Relaxed surfaces of MnSiAsSe (I4/m)

Miller indices refer to the conventional cell with roughly a = 14.5 Å, c = 3.7 Å. A slab's termination, or an adsorbate's site, needn't be the most stable one. Unless it was free, the lattice is the bulk crystal's, which may come from another functional.

A (231) slab (24 As, 24 Mn, 24 Se and 24 Si atoms, net moment 4.7 μB), relaxed in r2SCAN with the first 26 atoms held:
96
Lattice="10.8391 0 0 1.5476 13.9635 0 0 0 31.8546" pbc="T T F"
Mn 6.129 11.285 13.739
Mn 1.688 9.697 13.811
As 1.634 7.132 14.055
Si 10.249 7.809 14.186
As 3.989 4.055 14.41
As 4.044 10.121 14.703
Si 8.609 6.336 14.994
As 6.391 7.046 15.056
Mn 6.347 4.483 15.302
Mn 1.898 2.893 15.372
Se 0.566 0.708 15.634
Si 2.782 0.056 15.662
Se 10.752 9.516 15.662
Se 7.514 2.377 16.189
Se 6.853 11.163 16.197
Si 4.621 11.766 16.249
Mn 5.509 8.975 16.483
Mn 1.067 7.387 16.555
As 1.013 4.822 16.799
Si 9.628 5.499 16.93
As 3.368 1.745 17.154
As 3.423 7.811 17.447
Si 7.989 4.027 17.738
As 5.77 4.736 17.8
Mn 5.727 2.173 18.046
Mn 1.278 0.583 18.116
Se 2.439 7.397 7.689
Se 9.463 9.375 8.148
Si 4.529 6.446 8.158
As 2.83 11.986 8.597
Mn 3.037 9.547 8.716
Si 11.532 12.691 9.015
As 4.076 0.935 9.051
As 5.218 8.427 9.248
Si 9.719 11.189 9.436
Mn 7.628 9.098 9.892
As 7.5 11.628 9.858
Mn 2.056 0.012 10.029
Si 4.045 4.896 10.026
Mn 3.129 7.287 10.146
Se 1.749 5.231 10.329
Se 10.403 0.261 10.645
Si 4.486 2.614 10.567
Se 8.769 6.99 10.729
Mn 6.789 13.764 11.019
Mn 2.185 11.954 11.138
Se 6.549 1.971 11.205
As 2.2 9.417 11.254
Si 10.825 10.254 11.33
As 4.583 6.277 11.871
As 4.601 12.523 11.949
Si 9.28 8.683 12.219
As 7.059 9.384 12.34
Mn 6.974 6.791 12.571
Si 3.456 2.49 12.726
Mn 2.495 5.15 12.71
Se 1.172 3.002 12.958
Se 11.365 11.779 13.006
Si 3.685 0.242 13.477
Se 8.134 4.669 13.464
Se 7.425 13.454 13.483
Se 10.163 7.213 18.4
Si 3.75 11.579 18.432
Se 1.566 12.357 18.389
Se 6.935 0.102 18.823
Se 6.244 8.852 18.878
Mn 4.905 6.698 19.151
Si 3.965 9.334 19.184
Mn 11.294 5.067 19.293
As 0.336 2.47 19.516
Si 8.957 3.169 19.692
As 4.443 13.381 19.796
As 2.864 5.528 20.052
Si 7.415 1.597 20.54
As 5.211 2.438 20.58
Mn 6.8 13.875 20.664
Se 11.76 9.875 20.782
Mn 2.197 12.032 20.871
Se 9.491 4.898 21.117
Se 7.745 11.577 21.164
Si 2.997 9.172 21.36
Se 5.696 6.572 21.493
As 10.753 0.275 21.823
Mn 4.32 4.494 21.775
Mn 5.244 11.963 21.795
Si 3.414 6.895 21.911
Mn 10.697 2.801 21.984
Si 8.513 0.625 22.384
As 2.191 3.454 22.748
Si 8.247 13.088 22.787
As 3.377 10.89 22.866
As 6.149 13.879 23.206
Mn 4.321 2.34 23.405
Se 8.915 2.355 23.751
Si 3.01 5.383 23.799
Se 5.153 4.532 24.188
